Relaxed point defects in Ga10Si2O19 (Cmc21)

Each is one defect in a periodic cell, named by the atoms that it adds and removes. Nearby atoms may have rearranged, and its site needn't be the most stable one. Unless it was free, the lattice is the bulk crystal's, which may come from another functional.

O in place of one Si atom (Ga40O77Si7, charge -3, atomic moments summing to 0.8 μB), loosely relaxed in r2SCAN:
124
Lattice="6.1178 0 7.7963 -6.1178 0 7.7963 3.0589 -15.3465 0" pbc="T T T"
O 3.042 -12.778 0.955
O -0.008 -0.748 0.954
Ga 1.61 -9.464 1.63
O -0.008 -3.021 2.137
O 3.078 -10.493 2.34
O 0.076 -10.25 2.701
Ga 3.001 -12.229 2.859
Si 3.077 -7.409 2.918
Ga 3.063 -4.394 3.019
O -1.623 -0.929 3.076
O 1.596 -0.912 3.061
O 1.392 -13.019 3.246
O 1.682 -8.272 3.203
O 4.605 -12.813 3.454
Si -0.005 -3.701 3.593
O -1.347 -4.642 3.795
O 1.337 -4.641 3.799
Ga -0.013 -0.744 3.871
Ga 0.021 -8.69 4.06
Ga 3.157 -1.028 4.069
O 3.074 -6.534 4.388
O -0.133 -14.766 4.844
O 6.183 -14.712 4.815
O 3.018 -14.539 4.812
O -3.071 -2.714 4.808
O 3.055 -2.698 4.82
O -0.005 -2.488 4.758
O -0.002 -7.029 4.941
Ga 1.334 -13.632 5.124
O 2.611 -11.651 5.071
Ga 4.689 -13.573 5.217
Ga 4.709 -5.932 5.334
Ga -1.516 -5.894 5.381
Ga 1.493 -5.885 5.398
O -0.02 -12.322 5.695
O 6.348 -9.264 5.736
O 6.148 -12.341 5.777
O 3.576 -11.994 5.915
O -0.049 -9.316 5.884
O -0.006 -4.88 6.118
O -3.125 -5.171 6.456
O 3.111 -5.172 6.504
Ga -3.14 -3.263 6.533
Ga 3.122 -3.254 6.543
Ga -0.008 -3.114 6.563
Si -0.027 -7.95 6.886
O 4.719 -7.247 6.856
O -1.5 -7.125 6.915
O 1.456 -7.135 6.937
O -1.535 -14.345 7.007
O 4.546 -14.279 6.982
O 7.618 -14.3 7.036
O 1.538 -14.119 6.964
Ga 0.083 -11.083 7.012
Si 6.056 -8.268 7.054
Ga 6.085 -11.225 7.166
O -1.587 -2.878 7.397
O 1.569 -2.832 7.389
O -4.638 -2.698 7.406
O 4.618 -2.676 7.407
Si -3.039 -11.583 7.588
O 4.945 -9.886 7.575
O -1.677 -10.674 7.769
O 1.592 -10.661 7.829
O 7.831 -10.671 7.806
Ga -3.176 -6.752 7.821
Ga 3.124 -6.708 7.817
Ga 3.014 -14.617 7.851
Ga -3.067 -14.507 7.92
Ga 0.014 -14.343 7.992
Ga 6.065 -14.317 7.982
O -0.048 -8.56 8.432
O -0.028 -1.018 8.363
O -3.032 -0.734 8.523
O 3.028 -0.681 8.58
O 5.892 -12.537 8.66
O 6.354 -8.35 8.696
O -0.035 -12.706 8.779
O -3.037 -8.289 8.926
O 3.119 -8.232 8.933
Ga -1.577 -1.933 9.09
Ga 1.551 -1.899 9.084
Ga -4.541 -1.804 9.133
Ga 4.526 -1.791 9.142
Ga 1.622 -9.544 9.245
Ga 4.638 -9.451 9.349
Ga -1.514 -9.465 9.361
O 3.018 -13.938 9.573
O -3.11 -6.027 9.699
O 3.107 -5.996 9.686
O -3.096 -3.017 9.662
O 3.067 -2.995 9.657
O -0.001 -3.095 9.839
O 3.212 -10.573 9.912
Ga 3.038 -12.282 10.416
O -0.033 -10.222 10.438
Ga -0.009 -12.11 10.483
Ga 6.043 -12.121 10.463
Si 3.088 -7.436 10.641
O -1.526 -0.933 10.728
O 1.481 -0.917 10.724
O 1.696 -8.348 10.825
Ga 3.047 -4.379 10.809
Ga 3.032 -15.288 10.939
O -1.631 -8.255 10.905
O 4.527 -8.277 10.908
O 4.566 -12.59 11.38
O 1.518 -12.477 11.405
Si 0.005 -3.652 11.361
O -1.348 -4.608 11.555
O 1.35 -4.616 11.558
Ga 0.068 -8.619 11.79
Ga 2.917 -1.056 11.853
O 3.065 -6.604 12.141
O 0.012 -6.843 12.31
O 0.003 -2.518 12.513
O 3.026 -14.471 12.552
Ga 1.508 -13.457 13.093
Ga 4.567 -13.467 13.109
Ga 1.438 -5.958 13.141
O 3.067 -12.229 13.906
O -0.007 -4.921 13.988
Ga -0.011 -3.107 14.244
O 1.393 -7.234 14.631

Ga in place of one O atom (Ga41O75Si8, charge +1), loosely relaxed in r2SCAN:
124
Lattice="6.1178 0 7.7963 -6.1178 0 7.7963 3.0589 -15.3465 0" pbc="T T T"
O 3.155 -12.834 0.769
O 0.042 -0.782 0.804
Ga 1.571 -9.468 1.454
O 0.052 -3.055 2.081
O 3.075 -10.468 2.208
Ga 3.079 -12.243 2.558
Si 3.06 -7.378 2.879
O 1.612 -8.219 3.003
Ga 3.075 -4.328 3.035
O 1.537 -0.867 3.025
O -1.457 -0.913 3.108
O 1.564 -12.716 3.426
O 4.533 -12.79 3.482
Si 0.04 -3.685 3.572
O -1.235 -4.727 3.724
O 1.387 -4.639 3.798
Ga 0.01 -8.638 3.929
Ga 3.061 -1.069 4.031
Ga -2.977 -1.138 4.113
Ga 0.051 -0.442 4.107
O 3.061 -6.628 4.407
O 0.02 -14.558 4.697
O 0.023 -2.496 4.732
O 6.17 -14.746 4.765
O 3.111 -2.735 4.794
O 0.031 -7.056 4.973
Ga 4.65 -13.677 5.177
Ga 1.421 -13.369 5.227
Ga 4.629 -5.891 5.387
Ga -1.463 -5.849 5.365
Ga 1.521 -5.847 5.389
O 6.102 -12.326 5.578
O -0.026 -12.222 5.714
O 6.133 -9.368 5.791
O 0.014 -9.287 5.774
O 2.973 -12.383 5.94
O 0.025 -4.88 6.156
O -3.047 -5.142 6.49
O 3.09 -5.111 6.493
Ga -3.036 -3.227 6.455
Ga 0.036 -3.097 6.513
Ga -3.049 -0.528 6.49
Ga 3.096 -3.185 6.562
Si 6.13 -7.956 6.756
Si 0.025 -7.891 6.764
O 4.597 -14.379 6.919
Ga 6.122 -11.035 6.856
Ga -0.003 -10.842 6.865
O -1.431 -7.109 6.938
O 1.479 -7.103 6.946
O 4.678 -7.138 6.927
O -1.296 -14.377 7.017
O 1.381 -14.41 6.966
O 7.622 -14.267 6.977
Si -3.02 -11.612 7.421
Si 3.034 -11.641 7.394
O -4.55 -2.719 7.398
O -1.512 -2.722 7.393
O 1.556 -2.646 7.379
O 4.627 -2.638 7.387
O 1.723 -10.674 7.622
O 4.383 -10.724 7.585
O 7.849 -10.715 7.631
Ga -3.002 -14.597 7.695
O -1.705 -10.644 7.664
Ga 3.033 -14.618 7.769
Ga -3.052 -6.639 7.849
Ga 3.092 -6.629 7.875
Ga 6.109 -14.312 8
O 0.023 -8.765 8.269
O 6.124 -8.775 8.268
Ga 0.029 -14.111 8.38
O -3.013 -0.62 8.54
O 2.998 -12.85 8.562
O 6.087 -12.595 8.662
O 0.03 -0.805 8.663
O 3.1 -0.636 8.663
O -3.059 -8.264 8.844
O 3.088 -8.278 8.828
O 0.037 -12.458 8.953
Ga 1.642 -1.812 9.133
Ga 4.567 -9.47 9.245
Ga -4.59 -1.862 9.193
Ga -1.491 -1.895 9.171
Ga 4.595 -1.78 9.172
Ga -1.561 -9.433 9.269
Ga 1.594 -9.432 9.256
O 3.115 -3 9.608
O -3.062 -5.981 9.701
O 3.103 -5.991 9.701
O -3.04 -2.946 9.676
O -0.001 -3.073 9.898
O 3.062 -10.475 9.976
Ga 3.054 -12.241 10.359
Ga 6.121 -12.141 10.422
O 6.129 -10.235 10.371
O 0.008 -10.18 10.471
Si 3.088 -7.37 10.675
Ga 0.008 -12.038 10.753
O -1.596 -8.19 10.799
O 1.631 -8.198 10.801
O 4.529 -8.227 10.801
O -1.52 -0.893 10.813
Ga 3.099 -4.283 10.891
O 1.622 -0.973 10.871
O 4.571 -12.709 11.212
O 1.602 -12.754 11.297
Si 0.013 -3.784 11.349
O 1.305 -4.781 11.503
O -1.345 -4.7 11.572
Ga 0.018 -8.668 11.744
Ga 0.045 -0.816 11.725
O 3.096 -6.62 12.201
O 3.078 -3.029 12.41
O 0.039 -2.579 12.522
O 3.132 -14.67 12.76
O 0.008 -7.1 12.774
Ga 1.51 -13.595 13.017
Ga 4.626 -13.439 12.995
Ga 1.516 -5.895 13.157
O 3.154 -12.291 13.756
O 0.018 -4.908 13.922
Ga 0.021 -3.146 14.353
O 1.469 -7.146 14.714

Ga in place of one O atom (Ga41O75Si8, charge +3), loosely relaxed in r2SCAN:
124
Lattice="6.1178 0 7.7963 -6.1178 0 7.7963 3.0589 -15.3465 0" pbc="T T T"
O 3.051 -12.789 0.787
O 0.038 -0.674 1.02
Ga 1.489 -9.456 1.554
O 3.075 -10.381 2.097
O 0.008 -3.08 2.058
Ga 3.047 -12.178 2.579
O -1.567 -1.043 3.045
Si 3.033 -7.805 3.222
O 1.619 -1.257 3.159
O 1.531 -12.617 3.429
O 4.566 -12.564 3.447
O 1.642 -8.639 3.399
Si -0.06 -3.724 3.533
O -1.381 -4.687 3.712
Ga 2.967 -3.71 3.669
O 1.334 -4.612 3.851
Ga 0.011 -0.773 3.855
Ga -0.116 -8.813 4.048
Ga 3.058 -0.883 4.219
O 3.028 -6.662 4.394
O -0.021 -14.666 4.618
O 3.077 -14.525 4.646
O 6.102 -14.52 4.626
O -0.095 -2.545 4.735
O -3.06 -2.7 4.758
O -0.037 -7.107 4.922
Ga 1.477 -13.562 5.143
O 3.052 -2.565 5.102
Ga 4.601 -13.436 5.194
Ga -1.537 -5.938 5.303
Ga 1.424 -5.935 5.388
Ga 4.632 -5.932 5.427
O 0.004 -12.386 5.694
O 6.122 -12.307 5.72
O -0.061 -9.398 5.871
O 6.193 -9.351 5.902
O 3.059 -12.295 5.962
O -0.067 -4.941 6.166
O -3.07 -5.081 6.329
O 3.028 -5.14 6.514
Ga -3.107 -3.196 6.461
Ga -0.043 -3.159 6.496
O 1.493 -14.53 6.831
O 4.616 -14.474 6.843
Si -0.053 -7.993 6.817
Si 6.185 -7.926 6.843
O -1.517 -14.476 6.854
O 7.637 -14.451 6.851
Ga 0.003 -11.09 6.922
O -1.537 -7.236 6.868
O 1.417 -7.17 6.916
O 4.677 -7.145 6.949
Ga 3.052 -3.278 6.878
Ga 6.138 -11.045 6.987
Si -3.055 -11.566 7.433
Si 3.06 -11.595 7.415
O -4.582 -2.669 7.402
O 1.425 -2.625 7.389
O 4.653 -2.578 7.382
O -1.577 -2.916 7.54
O 1.706 -10.669 7.647
O 4.391 -10.639 7.645
Ga 3.053 -14.558 7.721
O -1.686 -10.665 7.685
O 7.858 -10.601 7.687
Ga -3.058 -14.548 7.774
Ga -0.01 -14.358 7.865
Ga 6.126 -14.284 7.859
Ga 3.037 -6.711 7.851
Ga -2.94 -6.499 7.903
O -0.032 -8.682 8.374
O 6.144 -8.66 8.383
O 3.06 -12.829 8.558
O 0.012 -12.681 8.623
O 6.129 -12.581 8.586
O -0.024 -0.751 8.709
O -3.101 -0.677 8.672
O 3.102 -0.584 8.654
O 3.041 -8.285 8.878
Ga -1.759 -4.485 8.948
Ga 1.642 -1.678 9.032
Ga -4.59 -1.822 9.13
Ga 4.58 -1.766 9.119
Ga -1.605 -1.651 9.156
Ga 1.569 -9.509 9.283
Ga 4.541 -9.491 9.273
Ga -1.421 -9.579 9.363
O -3.237 -7.69 9.35
O 3.041 -3.075 9.41
O 3.024 -6.03 9.68
O -3.006 -3.177 9.717
O -0.318 -3.392 9.829
O 3.059 -10.491 9.997
O 6.051 -10.278 10.342
Ga 3.065 -12.258 10.377
Ga 0.02 -12.235 10.39
Ga 6.102 -12.182 10.373
O 0.072 -10.318 10.354
Si 3.039 -7.445 10.657
Ga 3.022 -4.366 10.697
O 1.589 -8.273 10.832
O 4.492 -8.267 10.831
O 1.506 -1.184 10.82
O -1.59 -1.119 10.945
O -1.591 -8.491 11.04
O 1.553 -12.687 11.237
O 4.587 -12.716 11.211
Si -0.062 -3.809 11.397
O 1.309 -4.697 11.515
O -1.478 -4.662 11.702
Ga 0.004 -0.794 11.729
Ga 3.035 -1.019 11.839
Ga 0.098 -8.778 11.873
O 3.034 -6.656 12.156
O 3.057 -14.542 12.489
O -0.008 -2.577 12.513
O 0.025 -7.101 12.791
Ga 1.513 -13.454 13.005
Ga 4.629 -13.537 12.968
Ga 1.523 -5.919 13.169
O 3.055 -12.254 13.769
O 0.015 -4.907 13.924
Ga 0.013 -3.152 14.335
O 1.533 -7.107 14.774

Ga in place of one O atom (Ga41O75Si8, charge -1), loosely relaxed in r2SCAN:
124
Lattice="6.1178 0 7.7963 -6.1178 0 7.7963 3.0589 -15.3465 0" pbc="T T T"
O -0.008 -0.8 0.744
O 3.055 -12.794 0.803
Ga 1.575 -9.457 1.465
O -0.008 -3.118 1.922
O 3.064 -10.45 2.229
Ga 3.055 -12.229 2.608
Si 3.07 -7.388 2.861
O 1.611 -8.208 3.006
Ga 3.05 -4.349 3.038
O -1.498 -0.832 2.999
O 1.471 -0.843 2.999
O 1.529 -12.742 3.426
O 4.591 -12.719 3.417
Si -0.003 -3.762 3.4
O -1.329 -4.737 3.658
O 1.317 -4.746 3.657
Ga 0.001 -8.688 3.938
Ga 2.996 -1.029 3.998
Ga -0.019 -0.5 4.083
O 3.058 -6.601 4.373
O -0.006 -2.573 4.498
O 6.143 -14.66 4.652
O 0.035 -14.736 4.835
O -3.015 -2.728 4.775
O 2.99 -2.725 4.782
O 0.004 -7.088 4.957
Ga 1.537 -13.541 5.228
Ga 4.632 -13.526 5.183
Ga -1.466 -5.833 5.348
Ga 4.624 -5.889 5.371
Ga 1.47 -5.833 5.351
O 0.054 -12.357 5.713
O 6.067 -12.355 5.736
O 0 -9.358 5.788
O 6.165 -9.355 5.783
O 3.073 -12.23 5.872
O 0.006 -4.796 6.039
O -3.072 -5.134 6.445
Ga -0.006 -2.913 6.368
O 3.079 -5.129 6.454
Ga -3.049 -3.204 6.533
Ga 3.025 -3.198 6.54
Si 0.008 -7.939 6.746
Ga 0.018 -0.388 6.665
O 4.476 -14.449 6.83
Si 6.134 -7.953 6.754
O 7.555 -14.339 6.928
Ga 0.024 -11.036 6.928
Ga 6.127 -11.026 6.929
O -1.437 -7.1 6.907
O 1.453 -7.1 6.898
O 4.669 -7.145 6.905
O 1.699 -14.365 7.022
O -1.492 -14.334 6.955
Si -3.044 -11.602 7.428
Si 3.11 -11.584 7.363
O -4.579 -2.69 7.367
O 4.555 -2.671 7.368
O -1.522 -2.937 7.469
O 1.511 -2.863 7.469
O 1.75 -10.65 7.625
O 4.404 -10.551 7.56
Ga -3.097 -14.546 7.748
O -1.704 -10.658 7.661
O 7.853 -10.652 7.654
Ga -3.037 -6.641 7.833
Ga 3.054 -6.628 7.827
Ga 0.053 -14.36 7.914
Ga 5.975 -14.32 7.886
O 0.015 -8.718 8.266
O 6.141 -8.714 8.282
O 0.038 -12.6 8.635
O 3.267 -12.642 8.583
O 6.102 -12.597 8.621
O -0.015 -0.817 8.582
O -3.023 -0.733 8.556
O 3.007 -0.657 8.59
O -3.041 -8.259 8.846
O 3.061 -8.23 8.839
Ga -1.581 -1.962 9.119
Ga -4.582 -1.79 9.12
Ga 1.573 -1.848 9.126
Ga 4.551 -1.755 9.116
Ga 2.404 -14.413 9.208
Ga 1.583 -9.456 9.246
Ga 4.562 -9.438 9.232
Ga -1.546 -9.458 9.26
O -3.019 -5.992 9.678
O 3.03 -5.969 9.674
O -3.122 -2.992 9.682
O 3.088 -2.937 9.696
O 0.017 -3.079 9.914
O 3.089 -10.386 10.046
O -0.007 -10.214 10.343
Ga 0.032 -12.155 10.41
Ga 3.065 -12.177 10.43
Ga 6.114 -12.158 10.391
O 6.131 -10.226 10.361
Si 3.067 -7.377 10.644
O -1.596 -8.214 10.816
O 1.606 -8.199 10.794
O 4.542 -8.177 10.773
Ga 3.064 -4.324 10.818
O -1.553 -1.072 10.836
O 1.539 -0.923 10.827
O 4.604 -12.665 11.282
O 1.536 -12.385 11.415
Si 0.007 -3.732 11.379
O -1.34 -4.671 11.58
O 1.349 -4.677 11.582
Ga 0.019 -8.698 11.737
Ga -0.013 -0.79 11.742
Ga 3.103 -1.029 11.802
O 3.074 -6.619 12.169
O 3.054 -14.567 12.612
O 0.014 -2.543 12.557
O 0.011 -7.084 12.746
Ga 1.477 -13.505 13.006
Ga 4.661 -13.54 13.014
Ga 1.513 -5.884 13.165
O 3.082 -12.265 13.768
O 0 -4.9 13.923
Ga -0.014 -3.138 14.383
O 1.472 -7.135 14.706

Ga in place of one O atom (Ga41O75Si8, charge +2, atomic moments summing to 0.8 μB), loosely relaxed in r2SCAN:
124
Lattice="6.1178 0 7.7963 -6.1178 0 7.7963 3.0589 -15.3465 0" pbc="T T T"
O 0.044 -0.798 0.738
Ga 1.587 -9.488 1.461
O 0.037 -3.038 2.073
O 3.081 -10.506 2.215
Ga 3.077 -12.287 2.564
O 0.017 -10.248 2.587
Si 3.067 -7.387 2.878
O 1.623 -8.234 3.002
Ga 3.063 -4.337 3.024
O -1.436 -0.846 3.015
O 1.513 -0.831 3.035
O 1.554 -12.82 3.417
O 4.535 -12.825 3.488
Si 0.023 -3.662 3.567
O -1.285 -4.666 3.747
O 1.36 -4.63 3.782
Ga 0.019 -8.638 3.923
Ga 3.041 -1.041 4.036
Ga 0.019 -0.436 4.115
O 3.061 -6.607 4.39
O -3.054 -2.855 4.681
O 0.008 -2.46 4.721
O 0.018 -14.805 4.849
O 6.159 -14.728 4.799
O 3.095 -2.723 4.773
O 0.028 -7.052 4.954
Ga 4.678 -13.595 5.22
Ga 1.505 -13.496 5.218
Ga -1.463 -5.864 5.358
Ga 4.632 -5.875 5.378
Ga 1.509 -5.848 5.377
O 6.12 -12.262 5.535
O 0.034 -12.316 5.686
O 0.022 -9.303 5.764
O 6.14 -9.341 5.793
O 3.016 -12.403 5.948
O 0.007 -4.863 6.137
O -3.044 -5.146 6.472
O 3.08 -5.115 6.472
Ga -3.044 -3.265 6.48
Ga 3.079 -3.195 6.53
Ga 0.017 -3.079 6.501
Ga -3.05 -0.475 6.582
Ga 6.135 -11.001 6.847
Ga 0.019 -10.892 6.814
Si 6.133 -7.95 6.774
Si 0.024 -7.918 6.777
O 4.594 -14.385 6.916
O -1.431 -7.122 6.929
O 1.469 -7.107 6.937
O 4.684 -7.126 6.928
O 1.382 -14.402 7.022
O 7.599 -14.191 7.003
O -1.286 -14.352 7.058
Si -3.005 -11.627 7.424
Si 3.053 -11.643 7.398
O 1.547 -2.689 7.384
O 4.605 -2.686 7.392
O -4.543 -2.649 7.369
O -1.538 -2.642 7.358
O -1.674 -10.674 7.644
O 1.728 -10.692 7.607
O 4.393 -10.711 7.585
O 7.859 -10.733 7.633
Ga -3.02 -14.601 7.657
Ga 3.045 -14.595 7.802
Ga -3.044 -6.68 7.85
Ga 3.081 -6.646 7.854
Ga 6.092 -14.306 8.019
O 0.027 -8.779 8.277
O 6.134 -8.779 8.276
Ga 0.02 -14.076 8.44
O -2.946 -12.848 8.568
O 3.022 -12.842 8.577
O 0 -0.822 8.619
O 3.085 -0.655 8.615
O -3.033 -0.598 8.575
O 6.046 -12.594 8.684
O -3.045 -8.299 8.837
O 3.084 -8.279 8.838
O 0.06 -12.428 9.002
Ga 1.601 -1.806 9.098
Ga 4.598 -1.772 9.119
Ga 4.572 -9.476 9.246
Ga -1.503 -1.889 9.186
Ga -4.606 -1.846 9.207
Ga -1.549 -9.475 9.276
Ga 1.59 -9.462 9.263
O -3.058 -5.997 9.686
O 3.095 -5.983 9.688
O -3.053 -2.945 9.663
O 3.093 -2.92 9.707
O -0.003 -3.057 9.894
O 3.077 -10.492 9.986
Ga 3.091 -12.257 10.384
Ga 6.132 -12.145 10.439
O 0.019 -10.186 10.492
Si 3.088 -7.385 10.661
Ga 0.027 -12.035 10.814
O -1.598 -8.209 10.803
O 1.635 -8.208 10.802
O 4.535 -8.228 10.796
Ga 3.088 -4.328 10.841
O -1.538 -0.864 10.815
O 1.555 -0.869 10.793
O 4.604 -12.801 11.233
O 1.635 -12.793 11.304
Si 0.012 -3.76 11.349
O 1.337 -4.721 11.527
O -1.339 -4.685 11.56
Ga 0.017 -8.652 11.744
Ga 3.123 -1.16 11.679
Ga 0.021 -0.793 11.735
O 3.094 -6.606 12.177
O 0.031 -2.55 12.514
O 0.009 -7.073 12.755
O 3.137 -14.716 12.861
Ga 1.519 -13.592 13.027
Ga 4.634 -13.462 13.032
Ga 1.514 -5.897 13.155
O 3.173 -12.301 13.753
O 0.029 -4.886 13.912
Ga 0.02 -3.125 14.347
O 1.47 -7.138 14.716

Ga in place of one O atom (Ga41O75Si8, charge +4, atomic moments summing to 0.7 μB), relaxed in r2SCAN:
124
Lattice="6.1178 0 7.7963 -6.1178 0 7.7963 3.0589 -15.3465 0" pbc="T T T"
O 3.043 -12.791 0.784
O 0.018 -0.659 1.072
Ga 1.391 -9.64 1.506
O 0.029 -3.098 2.05
O 3.042 -10.382 2.063
Ga 3.037 -12.196 2.579
O 1.634 -8.321 2.941
Si 3.044 -7.458 3.04
O -1.578 -1.097 3.079
O 1.646 -1.308 3.164
O 1.532 -12.615 3.459
O 4.534 -12.535 3.495
Si -0.03 -3.733 3.526
Ga 3.016 -3.743 3.635
O -1.357 -4.7 3.716
Ga 0.025 -0.777 3.815
Ga -0.031 -8.719 3.937
O 1.363 -4.608 3.868
Ga 3.066 -0.92 4.26
O 3.031 -6.661 4.465
O -0.017 -14.681 4.632
O 3.073 -14.553 4.649
O 6.086 -14.546 4.611
O -0.073 -2.548 4.716
O 0.005 -7.089 4.911
O -3.018 -2.735 4.855
O 3.071 -2.611 5.096
Ga 1.478 -13.583 5.169
Ga 4.584 -13.471 5.209
Ga -1.505 -5.933 5.285
Ga 1.447 -5.892 5.426
Ga 4.617 -5.918 5.453
O -0.009 -12.415 5.717
O 6.103 -12.356 5.734
O 0.014 -9.368 5.777
O 6.066 -9.397 5.8
O 3.023 -12.335 5.977
O -0.079 -4.926 6.178
O -3.078 -5.153 6.453
O 3.04 -5.13 6.548
Ga -0.013 -3.123 6.46
Ga -3.087 -3.238 6.551
Ga 0.001 -11.024 6.822
Si -0.022 -8.003 6.788
Si 6.094 -8.015 6.778
O 1.479 -14.55 6.861
O -1.53 -14.499 6.871
O 4.608 -14.484 6.861
O 7.612 -14.466 6.875
Ga 6.082 -11.04 6.925
O -1.528 -7.267 6.864
O 1.405 -7.14 6.94
Ga 3.059 -3.254 6.883
O 4.657 -7.162 6.953
Si -3.065 -11.598 7.404
Si 3.024 -11.636 7.427
O 1.43 -2.631 7.409
O 4.663 -2.588 7.411
O -4.571 -2.725 7.467
O -1.702 -10.666 7.63
O 4.355 -10.681 7.648
O 7.832 -10.634 7.627
O -1.515 -2.894 7.562
Ga 3.048 -14.574 7.738
O 1.676 -10.702 7.654
Ga -3.08 -6.633 7.695
Ga -3.075 -14.561 7.782
Ga -0.028 -14.336 7.888
Ga 6.106 -14.293 7.899
Ga 3.029 -6.708 7.868
O -0.021 -8.755 8.311
O 6.091 -8.779 8.304
O 3.034 -12.851 8.583
O 6.118 -12.594 8.635
O -0.032 -12.7 8.697
O -3.135 -0.676 8.678
O 3.068 -0.604 8.678
O -0.023 -0.739 8.762
O 3.023 -8.299 8.871
Ga -1.432 -4.358 8.972
Ga -4.615 -1.817 9.138
Ga 4.549 -1.76 9.137
Ga 1.614 -1.719 9.091
Ga -1.629 -1.581 9.173
Ga -1.418 -9.651 9.309
Ga 1.559 -9.528 9.274
Ga 4.502 -9.514 9.261
O 3.044 -3.089 9.434
O -3.064 -6.517 9.495
O 3.021 -6.044 9.695
O -2.868 -3.25 9.684
O -0.103 -3.312 9.913
O 3.04 -10.503 10.007
Ga 0 -12.257 10.449
Ga 3.049 -12.276 10.396
Ga 6.086 -12.225 10.42
O 0.022 -10.3 10.39
O 6.066 -10.284 10.395
Si 3.033 -7.462 10.66
Ga 3.051 -4.387 10.694
O -1.667 -8.331 10.756
O 1.574 -8.269 10.826
O 4.501 -8.26 10.802
O 1.53 -1.216 10.882
O -1.582 -1.162 10.981
O 4.564 -12.727 11.241
O 1.543 -12.669 11.28
Si 0.013 -3.792 11.476
O 1.368 -4.712 11.587
O -1.413 -4.659 11.698
Ga -0.005 -8.762 11.762
Ga 0.014 -0.817 11.756
Ga 3.05 -1.055 11.912
O 3.05 -6.678 12.181
O 3.04 -14.566 12.509
O 0.028 -2.58 12.599
O -0.043 -7.125 12.742
Ga 4.619 -13.574 12.982
Ga 1.5 -13.487 13.017
Ga 1.485 -5.972 13.115
O 3.049 -12.29 13.755
O 0.036 -4.95 13.945
Ga 0.027 -3.193 14.399
O 1.487 -7.275 14.684

Ga in place of one Si atom (Ga41O76Si7, charge -1), relaxed in r2SCAN:
124
Lattice="6.1178 0 7.7963 -6.1178 0 7.7963 3.0589 -15.3465 0" pbc="T T T"
O 3.059 -12.816 0.812
O 0.008 -0.764 0.909
Ga 1.561 -9.451 1.5
O -0.009 -3.075 2.073
O 3.058 -10.463 2.257
Ga 3.059 -12.232 2.623
Ga 3.058 -7.378 2.93
O 1.453 -8.291 3.016
Ga 3.058 -4.346 3.001
O -1.567 -0.97 3.042
O 1.562 -0.968 3.052
O 1.526 -12.729 3.435
O 4.59 -12.734 3.434
Si 0 -3.736 3.54
O -1.337 -4.686 3.781
O 1.334 -4.668 3.783
Ga -0.004 -0.771 3.89
Ga -0.037 -8.711 3.995
Ga 3.06 -1.049 4.093
O 3.059 -6.507 4.574
O -0.001 -14.692 4.749
O -0.013 -2.534 4.713
O 6.12 -14.702 4.751
O 3.057 -14.569 4.781
O -3.057 -2.749 4.777
O 3.06 -2.749 4.817
O 0 -7.079 5.011
Ga 1.48 -13.533 5.207
Ga 4.642 -13.542 5.205
Ga -1.496 -5.886 5.403
Ga 1.495 -5.855 5.44
Ga 4.621 -5.858 5.44
O -0.003 -12.317 5.68
O 6.12 -12.323 5.678
O -0.023 -9.355 5.832
O 6.14 -9.356 5.834
O 3.06 -12.269 5.948
O -0.005 -4.871 6.162
O -3.061 -5.108 6.473
Ga -3.057 -3.209 6.545
Ga -0.007 -3.094 6.525
O 3.056 -5.076 6.64
Ga 3.058 -3.185 6.587
Si -0.004 -7.943 6.801
Si 6.119 -7.943 6.802
O -1.497 -14.376 6.931
O 1.503 -14.382 6.918
O 4.62 -14.392 6.919
O 7.619 -14.385 6.934
Ga -0.007 -11.026 6.936
Ga 6.119 -11.032 6.932
O -1.449 -7.11 6.956
O 1.44 -7.107 6.985
O 4.673 -7.11 6.981
Si -3.061 -11.613 7.438
Si 3.058 -11.612 7.416
O -4.583 -2.619 7.356
O -1.533 -2.62 7.358
O 1.51 -2.593 7.353
O 4.606 -2.595 7.354
O 1.726 -10.666 7.65
O -1.72 -10.683 7.681
O 4.393 -10.67 7.653
O 7.83 -10.688 7.682
Ga -3.055 -14.574 7.79
Ga 3.061 -14.577 7.778
Ga -3.061 -6.657 7.892
Ga 3.057 -6.644 7.902
Ga 0.006 -14.311 7.96
Ga 6.115 -14.334 7.964
O 0.01 -8.753 8.3
O 6.105 -8.75 8.301
O 3.058 -12.812 8.588
O 0.015 -12.602 8.654
O 6.102 -12.622 8.655
O -0.005 -0.761 8.704
O 3.059 -0.661 8.655
O -3.055 -0.632 8.656
O -3.061 -8.329 8.763
O 3.058 -8.272 8.885
Ga -4.53 -1.794 9.127
Ga -1.584 -1.795 9.129
Ga 1.573 -1.809 9.129
Ga 4.546 -1.809 9.128
Ga 1.559 -9.482 9.289
Ga 4.556 -9.482 9.288
Ga -1.565 -9.448 9.297
O -3.062 -5.858 9.599
O -3.058 -2.975 9.629
O 3.06 -3.033 9.585
O 3.061 -6.004 9.752
O 0.013 -3.075 9.869
O 3.056 -10.478 10.029
Ga 0.01 -12.167 10.425
Ga 3.055 -12.25 10.403
Ga 6.104 -12.171 10.422
O 0.066 -10.285 10.378
O 6.049 -10.287 10.373
Si 3.058 -7.41 10.714
O -1.456 -8.291 10.814
Ga 3.061 -4.321 10.84
O -1.559 -0.968 10.848
O 1.564 -0.97 10.84
O 1.621 -8.242 10.859
O 4.493 -8.244 10.859
O 1.539 -12.76 11.232
O 4.574 -12.758 11.23
Si 0.002 -3.738 11.335
O -1.334 -4.669 11.575
O 1.34 -4.684 11.578
Ga 0.003 -0.773 11.693
Ga 0.035 -8.711 11.792
Ga 3.058 -1.032 11.885
O 3.058 -6.631 12.23
O 0.013 -2.537 12.51
O 3.062 -14.584 12.605
O -0.001 -7.079 12.808
Ga 1.482 -13.546 13.013
Ga 4.634 -13.536 13.012
Ga 1.493 -5.882 13.2
O 3.057 -12.267 13.762
O 0.001 -4.87 13.959
Ga 0.007 -3.094 14.323
O 1.446 -7.108 14.753
